Relaxed crystal structures

Rh3TlB (Pm-3m), relaxed in r2SCAN:
{"group": "Pm-3m", "cell": {"a": 4.143}, "sites": [["Rh", "3c", 0, 0.5, 0.5], ["Tl", "1a", 0, 0, 0], ["B", "1b", 0.5, 0.5, 0.5]]}

Ca3TlAs (Cmcm), relaxed in r2SCAN:
{"group": "Cmcm", "cell": {"a": 4.24, "b": 14.096, "c": 10.652}, "sites": [["Ca", "4c", 0, 0.9174, 0.25], ["Ca", "8f", 0, 0.6388, 0.0482], ["Tl", "4c", 0, 0.2491, 0.25], ["As", "4a", 0, 0, 0]]}

Ca3TlAs (Cmcm), relaxed in r2SCAN:
{"group": "Cmcm", "cell": {"a": 4.405, "b": 28.008, "c": 4.605}, "sites": [["Ca", "4c", 0, 0.7497, 0.25], ["Ca", "4c", 0, 0.3527, 0.25], ["Ca", "4c", 0, 0.0611, 0.25], ["Tl", "4c", 0, 0.4648, 0.25], ["As", "4c", 0, 0.1751, 0.25]]}

Ca3TlGe (Cmcm), relaxed in r2SCAN:
{"group": "Cmcm", "cell": {"a": 4.494, "b": 27.769, "c": 4.746}, "sites": [["Ca", "4c", 0, 0.7508, 0.25], ["Ca", "4c", 0, 0.3526, 0.25], ["Ca", "4c", 0, 0.0637, 0.25], ["Tl", "4c", 0, 0.4655, 0.25], ["Ge", "4c", 0, 0.179, 0.25]]}

Ca3PtTl (Pmc21), relaxed in r2SCAN:
{"group": "Pmc2_1", "cell": {"a": 4.254, "b": 8.162, "c": 8.065}, "sites": [["Ca", "2a", 0, 0.7279, 0.01], ["Ca", "2b", 0.5, 0.8814, 0.6769], ["Ca", "2b", 0.5, 0.57, 0.3485], ["Tl", "2a", 0, 0.1164, 0.8797], ["Pt", "2a", 0, 0.3809, 0.1447]]}

La3TlAs (Cmcm), relaxed in r2SCAN:
{"group": "Cmcm", "cell": {"a": 4.323, "b": 14.062, "c": 11.299}, "sites": [["La", "4c", 0, 0.9314, 0.25], ["La", "8f", 0, 0.6392, 0.0653], ["Tl", "4c", 0, 0.2515, 0.25], ["As", "4a", 0, 0, 0]]}

La3TlGe (P63/mmc), relaxed in r2SCAN:
{"group": "P6_3/mmc", "cell": {"a": 5.512, "c": 11.827}, "sites": [["La", "2b", 0, 0, 0.25], ["La", "4f", "1/3", "2/3", 0.5428], ["Tl", "2c", "1/3", "2/3", 0.25], ["Ge", "2a", 0, 0, 0]]}

La3TlAs (P63/mmc), relaxed in r2SCAN:
{"group": "P6_3/mmc", "cell": {"a": 5.412, "c": 12.152}, "sites": [["La", "2b", 0, 0, 0.25], ["La", "4f", "1/3", "2/3", 0.5763], ["Tl", "2c", "1/3", "2/3", 0.25], ["As", "2a", 0, 0, 0]]}

Ca3TlAs (Cmmm), relaxed in r2SCAN:
{"group": "Cmmm", "cell": {"a": 4.606, "b": 27.855, "c": 4.439}, "sites": [["Ca", "2b", 0.5, 0, 0], ["Ca", "2d", 0, 0, 0.5], ["Ca", "4j", 0, 0.399, 0.5], ["Ca", "4i", 0, 0.1877, 0], ["Tl", "4j", 0, 0.2855, 0.5], ["As", "4i", 0, 0.0765, 0]]}

Li3PtTl (R3m), relaxed in PBEsol:
{"group": "R3m", "cell": {"a": 4.497, "c": 13.678}, "sites": [["Pt", "3a", 0, 0, 0], ["Li", "3a", 0, 0, 0.202], ["Tl", "3a", 0, 0, 0.4045], ["Li", "3a", 0, 0, 0.6136], ["Li", "3a", 0, 0, 0.81]]}

BaHg3Tl (I-4m2), relaxed in r2SCAN:
{"group": "I-4m2", "cell": {"a": 4.841, "c": 12.815}, "sites": [["Ba", "2a", 0, 0, 0], ["Hg", "2c", 0, 0.5, 0.25], ["Tl", "2d", 0, 0.5, 0.75], ["Hg", "4e", 0, 0, 0.3883]]}

BaHg3Tl (I4mm), relaxed in r2SCAN:
{"group": "I4mm", "cell": {"a": 5.025, "c": 11.977}, "sites": [["Ba", "2a", 0, 0, 0], ["Hg", "4b", 0, 0.5, 0.2433], ["Tl", "2a", 0, 0, 0.3761], ["Hg", "2a", 0, 0, 0.618]]}

Ca3HgTl (Pmc21), relaxed in r2SCAN:
{"group": "Pmc2_1", "cell": {"a": 4.025, "b": 8.725, "c": 8.814}, "sites": [["Ca", "2a", 0, 0.7516, 0], ["Ca", "2b", 0.5, 0.8971, 0.6539], ["Ca", "2b", 0.5, 0.5882, 0.3402], ["Tl", "2a", 0, 0.1092, 0.8545], ["Hg", "2a", 0, 0.3938, 0.136]]}

Ca3HgTl (I4mm), relaxed in PBEsol:
{"group": "I4mm", "cell": {"a": 3.758, "c": 20.919}, "sites": [["Ca", "2a", 0, 0, 0], ["Ca", "2a", 0, 0, 0.186], ["Ca", "2a", 0, 0, 0.8274], ["Tl", "2a", 0, 0, 0.5964], ["Hg", "2a", 0, 0, 0.4102]]}

Ca3AuTl (I4mm), relaxed in r2SCAN:
{"group": "I4mm", "cell": {"a": 3.698, "c": 21.418}, "sites": [["Ca", "2a", 0, 0, 0], ["Ca", "2a", 0, 0, 0.1893], ["Ca", "2a", 0, 0, 0.8384], ["Tl", "2a", 0, 0, 0.598], ["Au", "2a", 0, 0, 0.4166]]}

Ca3HgTl (I4mm), relaxed in r2SCAN:
{"group": "I4mm", "cell": {"a": 3.793, "c": 21.254}, "sites": [["Ca", "2a", 0, 0, 0], ["Ca", "2a", 0, 0, 0.1845], ["Ca", "2a", 0, 0, 0.828], ["Tl", "2a", 0, 0, 0.5958], ["Hg", "2a", 0, 0, 0.4102]]}

Ca3HgTl (I4/mcm), relaxed in r2SCAN:
{"group": "I4/mcm", "cell": {"a": 12.378, "c": 16.137}, "sites": [["Ca", "32m", 0.0667, 0.202, 0.1367], ["Ca", "8h", 0.1723, 0.6723, 0], ["Ca", "8g", 0, 0.5, 0.1411], ["Tl", "16l", 0.1714, 0.6714, 0.201], ["Hg", "8h", 0.6261, 0.1261, 0], ["Hg", "4c", 0, 0, 0], ["Hg", "4a", 0, 0, 0.25]]}

Ca3HgTl (P42/mnm), relaxed in r2SCAN:
{"group": "P4_2/mnm", "cell": {"a": 8.701, "c": 8.205}, "sites": [["Ca", "4c", 0, 0.5, 0], ["Ca", "8j", 0.1571, 0.1571, 0.2506], ["Hg", "4f", 0.3614, 0.3614, 0], ["Tl", "4g", 0.1406, 0.8594, 0]]}
